Relaxed crystal structures

Mo5Cr4 (I4/mmm), relaxed in LDA:
{"group": "I4/mmm", "cell": {"a": 8.947, "c": 2.997}, "sites": [["Mo", "2a", 0, 0, 0], ["Mo", "8h", 0.3309, 0.3309, 0], ["Cr", "8i", 0.3443, 0, 0]]}
